Relaxed structures from a DFT study of gaseous Si(OEt)2; name: diethoxosilicon

They can include metastable forms and fragments. An ion may have rearranged or come apart. Learned potentials proposed many of the starting structures.

The neutral form of Si(OEt)2 (4 C, 10 H, 2 O and 1 Si atoms, singlet), relaxed in ωB97X-D3(BJ):
17
pbc="F F F"
Si -0.386 -0.571 1.826
C 2.502 0.108 -0.07
C 1.862 0.872 1.077
O 1.146 -0.009 1.945
H 3.169 -0.68 0.314
H 1.729 -0.36 -0.699
H 3.095 0.789 -0.701
H 2.63 1.369 1.691
H 1.179 1.644 0.689
C -2.107 -0.773 -1.435
C -2.193 -0.034 -0.111
O -0.891 0.172 0.431
H -3.109 -0.89 -1.879
H -1.672 -1.775 -1.292
H -1.472 -0.22 -2.144
H -2.659 0.956 -0.248
H -2.821 -0.597 0.605

The cation of Si(OEt)2 (4 C, 10 H, 2 O and 1 Si atoms, charge +1, doublet), relaxed in ωB97X-D3(BJ):
17
pbc="F F F"
Si 0.122 -0.153 0.106
C 2.063 1.997 -1.123
C 2.693 0.863 -0.346
O 1.689 -0.068 0.169
H 2.85 2.672 -1.493
H 1.389 2.594 -0.486
H 1.51 1.624 -2
H 3.362 0.249 -0.965
H 3.242 1.212 0.539
C -2.919 -0.918 0.383
C -1.912 -1.848 1.021
O -0.539 -1.382 0.827
H -3.936 -1.303 0.553
H -2.869 0.091 0.824
H -2.769 -0.854 -0.708
H -1.937 -2.857 0.589
H -2.038 -1.921 2.11

The anion of Si(OEt)2 (4 C, 10 H, 2 O and 1 Si atoms, charge -1, doublet), relaxed in ωB97X-D3(BJ):
17
pbc="F F F"
Si -1.076 1.087 -1.118
C 0.477 2.311 2.395
C 0.17 1.286 1.308
O -0.292 1.935 0.155
H 1.239 3.026 2.043
H 0.852 1.821 3.311
H -0.43 2.883 2.651
H -0.59 0.564 1.679
H 1.077 0.691 1.085
C -0.123 -2.644 -1.355
C -0.245 -1.297 -2.061
O 0.044 -0.251 -1.18
H -0.842 -2.695 -0.521
H -0.325 -3.481 -2.048
H 0.89 -2.769 -0.939
H -1.272 -1.199 -2.475
H 0.446 -1.267 -2.931
